Relaxed crystal structures

Sm2ZnSb4 (P-4m2), relaxed in r2SCAN+rVV10:
{"group": "P-4m2", "cell": {"a": 4.31, "c": 10.053}, "sites": [["Sm", "2g", 0, 0.5, 0.2508], ["Zn", "1a", 0, 0, 0], ["Sb", "1c", 0.5, 0.5, 0.5], ["Sb", "1d", 0, 0, 0.5], ["Sb", "2g", 0, 0.5, 0.8471]]}

Sm16RuZn7Sb32 (I-42m), relaxed in r2SCAN+rVV10:
{"group": "I-42m", "cell": {"a": 12.254, "c": 19.824}, "sites": [["Sm", "8i", 0.1251, 0.1251, 0.1229], ["Sm", "8i", 0.125, 0.125, 0.6267], ["Sm", "16j", 0.1235, 0.3731, 0.3756], ["Ru", "2a", 0, 0, 0], ["Zn", "2b", 0, 0, 0.5], ["Zn", "4c", 0, 0.5, 0], ["Zn", "8i", 0.2452, 0.2452, 0.4998], ["Sb", "4d", 0, 0.5, 0.25], ["Sb", "4e", 0, 0, 0.2481], ["Sb", "8i", 0.1234, 0.1234, 0.4222], ["Sb", "8i", 0.1243, 0.1243, 0.9308], ["Sb", "8i", 0.2496, 0.2496, 0.2504], ["Sb", "16j", 0.001, 0.25, 0.7513], ["Sb", "16j", 0.1245, 0.3742, 0.0759]]}

Sm16WZn7Sb32 (I-42m), relaxed in r2SCAN+rVV10:
{"group": "I-42m", "cell": {"a": 12.23, "c": 20.118}, "sites": [["Sm", "8i", 0.1248, 0.1248, 0.3707], ["Sm", "8i", 0.1282, 0.1282, 0.8741], ["Sm", "16j", 0.1215, 0.3724, 0.6265], ["W", "2a", 0, 0, 0], ["Zn", "2b", 0, 0, 0.5], ["Zn", "4c", 0, 0.5, 0], ["Zn", "8i", 0.2409, 0.2409, 0.4992], ["Sb", "4d", 0, 0.5, 0.25], ["Sb", "4e", 0, 0, 0.2476], ["Sb", "8i", 0.1228, 0.1228, 0.5794], ["Sb", "8i", 0.1252, 0.1252, 0.0697], ["Sb", "8i", 0.2491, 0.2491, 0.7492], ["Sb", "16j", 0.001, 0.2503, 0.2486], ["Sb", "16j", 0.1246, 0.3742, 0.9239]]}

Sm16YbZn7Sb32 (I-42m), relaxed in r2SCAN+rVV10:
{"group": "I-42m", "cell": {"a": 12.123, "c": 20.809}, "sites": [["Sm", "8i", 0.1255, 0.1255, 0.3756], ["Sm", "8i", 0.1275, 0.1275, 0.8659], ["Sm", "16j", 0.1221, 0.3736, 0.6284], ["Yb", "2a", 0, 0, 0], ["Zn", "2b", 0, 0, 0.5], ["Zn", "4c", 0, 0.5, 0], ["Zn", "8i", 0.2433, 0.2433, 0.0006], ["Sb", "4d", 0, 0.5, 0.25], ["Sb", "4e", 0, 0, 0.2544], ["Sb", "8i", 0.1264, 0.1264, 0.5742], ["Sb", "8i", 0.1293, 0.1293, 0.0888], ["Sb", "8i", 0.2493, 0.2493, 0.75], ["Sb", "16j", 0.0022, 0.2505, 0.2521], ["Sb", "16j", 0.1236, 0.3728, 0.9238]]}

Sm16Zn7AlSb32 (I-42m), relaxed in r2SCAN+rVV10:
{"group": "I-42m", "cell": {"a": 12.192, "c": 20.183}, "sites": [["Sm", "8i", 0.1251, 0.1251, 0.1254], ["Sm", "8i", 0.1268, 0.1268, 0.6291], ["Sm", "16j", 0.1241, 0.3754, 0.874], ["Zn", "2a", 0, 0, 0], ["Zn", "4c", 0, 0.5, 0], ["Zn", "8i", 0.2488, 0.2488, 0.4998], ["Al", "2b", 0, 0, 0.5], ["Sb", "4d", 0, 0.5, 0.25], ["Sb", "4e", 0, 0, 0.2485], ["Sb", "8i", 0.1238, 0.1238, 0.4214], ["Sb", "8i", 0.1255, 0.1255, 0.9238], ["Sb", "8i", 0.2493, 0.2493, 0.2508], ["Sb", "16j", 0.0001, 0.2502, 0.2492], ["Sb", "16j", 0.1249, 0.3745, 0.5763]]}

CaSm16Zn7Sb32 (I-42m), relaxed in r2SCAN+rVV10:
{"group": "I-42m", "cell": {"a": 12.154, "c": 20.676}, "sites": [["Ca", "2a", 0, 0, 0], ["Sm", "8i", 0.1257, 0.1257, 0.3761], ["Sm", "8i", 0.1268, 0.1268, 0.8655], ["Sm", "16j", 0.1221, 0.3736, 0.6282], ["Zn", "2b", 0, 0, 0.5], ["Zn", "4c", 0, 0.5, 0], ["Zn", "8i", 0.2423, 0.2423, 0.0011], ["Sb", "4d", 0, 0.5, 0.25], ["Sb", "4e", 0, 0, 0.255], ["Sb", "8i", 0.1263, 0.1263, 0.5739], ["Sb", "8i", 0.1299, 0.1299, 0.0905], ["Sb", "8i", 0.249, 0.249, 0.75], ["Sb", "16j", 0.0027, 0.2506, 0.2523], ["Sb", "16j", 0.1236, 0.3723, 0.9241]]}

Sm16OsZn7Sb32 (I-42m), relaxed in r2SCAN+rVV10:
{"group": "I-42m", "cell": {"a": 12.256, "c": 19.841}, "sites": [["Sm", "8i", 0.1252, 0.1252, 0.1229], ["Sm", "8i", 0.1249, 0.1249, 0.627], ["Sm", "16j", 0.1232, 0.3732, 0.3755], ["Os", "2a", 0, 0, 0], ["Zn", "2b", 0, 0, 0.5], ["Zn", "4c", 0, 0.5, 0], ["Zn", "8i", 0.2443, 0.2443, 0.4999], ["Sb", "4d", 0, 0.5, 0.25], ["Sb", "4e", 0, 0, 0.2479], ["Sb", "8i", 0.1232, 0.1232, 0.4219], ["Sb", "8i", 0.1247, 0.1247, 0.9308], ["Sb", "8i", 0.2497, 0.2497, 0.2505], ["Sb", "16j", 0.0009, 0.2501, 0.7513], ["Sb", "16j", 0.1245, 0.374, 0.0759]]}

Sm16Zn7GaSb32 (I-42m), relaxed in r2SCAN+rVV10:
{"group": "I-42m", "cell": {"a": 12.199, "c": 20.131}, "sites": [["Sm", "8i", 0.1252, 0.1252, 0.1252], ["Sm", "8i", 0.1262, 0.1262, 0.629], ["Sm", "16j", 0.1238, 0.3756, 0.8744], ["Zn", "2a", 0, 0, 0], ["Zn", "4c", 0, 0.5, 0], ["Zn", "8i", 0.2483, 0.2483, 0.4993], ["Ga", "2b", 0, 0, 0.5], ["Sb", "4d", 0, 0.5, 0.25], ["Sb", "4e", 0, 0, 0.2483], ["Sb", "8i", 0.1236, 0.1236, 0.4205], ["Sb", "8i", 0.1255, 0.1255, 0.9238], ["Sb", "8i", 0.2492, 0.2492, 0.2511], ["Sb", "16j", 0, 0.2502, 0.2492], ["Sb", "16j", 0.1249, 0.374, 0.5761]]}

Sm16MoZn7Sb32 (I-42m), relaxed in r2SCAN+rVV10:
{"group": "I-42m", "cell": {"a": 12.227, "c": 20.109}, "sites": [["Sm", "8i", 0.1249, 0.1249, 0.3716], ["Sm", "8i", 0.1281, 0.1281, 0.8736], ["Sm", "16j", 0.1218, 0.3725, 0.6261], ["Mo", "2a", 0, 0, 0], ["Zn", "2b", 0, 0, 0.5], ["Zn", "4c", 0, 0.5, 0], ["Zn", "8i", 0.243, 0.243, 0.4995], ["Sb", "4d", 0, 0.5, 0.25], ["Sb", "4e", 0, 0, 0.2482], ["Sb", "8i", 0.1232, 0.1232, 0.5786], ["Sb", "8i", 0.1251, 0.1251, 0.0705], ["Sb", "8i", 0.2492, 0.2492, 0.7493], ["Sb", "16j", 0.0012, 0.2503, 0.2489], ["Sb", "16j", 0.1245, 0.3743, 0.9238]]}

Sm16IrZn7Sb32 (I-42m), relaxed in r2SCAN+rVV10:
{"group": "I-42m", "cell": {"a": 12.272, "c": 19.728}, "sites": [["Sm", "8i", 0.1245, 0.1245, 0.1217], ["Sm", "8i", 0.1249, 0.1249, 0.6263], ["Sm", "16j", 0.1242, 0.3738, 0.376], ["Ir", "2a", 0, 0, 0], ["Zn", "2b", 0, 0, 0.5], ["Zn", "4c", 0, 0.5, 0], ["Zn", "8i", 0.2456, 0.2456, 0.4997], ["Sb", "4d", 0, 0.5, 0.25], ["Sb", "4e", 0, 0, 0.2478], ["Sb", "8i", 0.1235, 0.1235, 0.4224], ["Sb", "8i", 0.125, 0.125, 0.9297], ["Sb", "8i", 0.25, 0.25, 0.2504], ["Sb", "16j", 0.0005, 0.2499, 0.7512], ["Sb", "16j", 0.1248, 0.3745, 0.076]]}
